Relaxed structures from a DFT study of these cases:
- rutile TiO2 with 4 Al for Ti and 4 Sb for Ti in 8 formula units; lowest arrangement found, stress-free
- anatase TiO2 with 4 Al for Ti and 4 Sb for Ti in 8 formula units; lowest arrangement found, stress-free
- α-PbO2-type TiO2 with 4 Al for Ti and 4 Sb for Ti in 8 formula units; lowest arrangement found, stress-free
- brookite TiO2 with 4 Al for Ti and 4 Sb for Ti in 8 formula units; lowest arrangement found, stress-free

They can include metastable forms, forms that only their symmetry keeps from distorting, and reference structures, such as a clean host or a free molecule. Many lattices were held, and may come from another functional. Learned potentials proposed many of the starting structures, and made any amorphous part.

A crystal, started in the rutile structure (AlSbO4), loosely relaxed in PBEsol with the lattice free:
{"group": "Cmmm", "cell": {"a": 6.299, "b": 6.476, "c": 3.031}, "sites": [["Al", "2a", 0, 0, 0], ["O", "4h", 0.1883, 0, 0.5], ["O", "4i", 0, 0.2978, 0], ["Sb", "2c", 0, 0.5, 0.5]]}

A crystal, started in the rutile structure (AlSbO4), relaxed in PBEsol with the lattice free:
{"group": "P-42_1m", "cell": {"a": 4.552, "c": 5.985}, "sites": [["Al", "2c", 0, 0.5, 0.6184], ["O", "4e", 0.1887, 0.6887, 0.87], ["O", "4e", 0.1998, 0.6998, 0.3833], ["Sb", "2c", 0, 0.5, 0.1378]]}

A crystal, started in the rutile structure (AlSbO4), relaxed in r2SCAN+rVV10 with the lattice free:
{"group": "P-42_1m", "cell": {"a": 4.529, "c": 5.955}, "sites": [["Al", "2c", 0, 0.5, 0.6183], ["O", "4e", 0.1893, 0.6893, 0.8706], ["O", "4e", 0.2002, 0.7002, 0.3828], ["Sb", "2c", 0, 0.5, 0.1377]]}

A crystal, started in the rutile structure (AlSbO4), relaxed in LDA with the lattice free:
{"group": "P-42_1m", "cell": {"a": 4.511, "c": 5.949}, "sites": [["Al", "2c", 0, 0.5, 0.6185], ["O", "4e", 0.1888, 0.6888, 0.8701], ["O", "4e", 0.2004, 0.7004, 0.3835], ["Sb", "2c", 0, 0.5, 0.1381]]}

A crystal, started in the columbite structure (AlSbO4), relaxed in PBEsol with the lattice free:
{"group": "P2/c", "cell": {"a": 4.477, "b": 5.466, "c": 4.943, "beta": 90.26}, "sites": [["Al", "2e", 0, 0.3518, 0.25], ["O", "4g", 0.2232, 0.3952, 0.9281], ["O", "4g", 0.2622, 0.1152, 0.4127], ["Sb", "2f", 0.5, 0.174, 0.75]]}

A crystal, started in the columbite structure (AlSbO4), loosely relaxed in r2SCAN+rVV10 with the lattice free:
{"group": "P2/c", "cell": {"a": 4.453, "b": 5.443, "c": 4.921, "beta": 90.33}, "sites": [["Al", "2e", 0, 0.3525, 0.25], ["O", "4g", 0.2234, 0.3941, 0.9276], ["O", "4g", 0.2626, 0.1159, 0.4121], ["Sb", "2f", 0.5, 0.1733, 0.75]]}

A crystal, started in the columbite structure (AlSbO4), loosely relaxed in LDA with the lattice free:
{"group": "P2/c", "cell": {"a": 4.441, "b": 5.419, "c": 4.907, "beta": 90.39}, "sites": [["Al", "2e", 0, 0.3511, 0.25], ["O", "4g", 0.2232, 0.3957, 0.9285], ["O", "4g", 0.262, 0.115, 0.412], ["Sb", "2f", 0.5, 0.1747, 0.75]]}

A crystal, started in the brookite structure (AlSbO4), loosely relaxed in PBEsol with the lattice free:
{"group": "P2_1/c", "cell": {"a": 5.167, "b": 9.119, "c": 5.466, "beta": 90.85}, "sites": [["Al", "4e", 0.1237, 0.1293, 0.0943], ["O", "4e", 0.0285, 0.7378, 0.1309], ["O", "4e", 0.1705, 0.5116, 0.3549], ["O", "4e", 0.3176, 0.0127, 0.3398], ["O", "4e", 0.4544, 0.2317, 0.1051], ["Sb", "4e", 0.3551, 0.629, 0.1173]]}

A crystal, started in the brookite structure (AlSbO4), relaxed in PBEsol with the lattice free:
{"group": "Pca2_1", "cell": {"a": 5.168, "b": 5.454, "c": 9.132}, "sites": [["Al", "4a", 0.1364, 0.6299, 0.1282], ["O", "4a", 0.0295, 0.137, 0.7619], ["O", "4a", 0.0419, 0.6258, 0.7302], ["O", "4a", 0.1695, 0.4095, 0.5166], ["O", "4a", 0.1824, 0.9004, 0.9907], ["Sb", "4a", 0.1336, 0.1575, 0.3695]]}

A crystal, started in the brookite structure (AlSbO4), loosely relaxed in r2SCAN+rVV10 with the lattice free:
{"group": "Pca2_1", "cell": {"a": 5.138, "b": 5.426, "c": 9.081}, "sites": [["Al", "4a", 0.1356, 0.6299, 0.1281], ["O", "4a", 0.0295, 0.1372, 0.762], ["O", "4a", 0.0425, 0.6264, 0.7305], ["O", "4a", 0.1722, 0.4089, 0.5163], ["O", "4a", 0.1834, 0.9001, 0.9907], ["Sb", "4a", 0.1338, 0.1575, 0.3694]]}

A crystal, started in the brookite structure (AlSbO4), loosely relaxed in LDA with the lattice free:
{"group": "Pca2_1", "cell": {"a": 5.127, "b": 5.407, "c": 9.06}, "sites": [["Al", "4a", 0.1365, 0.631, 0.1283], ["O", "4a", 0.0281, 0.1366, 0.7615], ["O", "4a", 0.042, 0.625, 0.7305], ["O", "4a", 0.1708, 0.4098, 0.5169], ["O", "4a", 0.1822, 0.9004, 0.9906], ["Sb", "4a", 0.135, 0.1583, 0.3693]]}
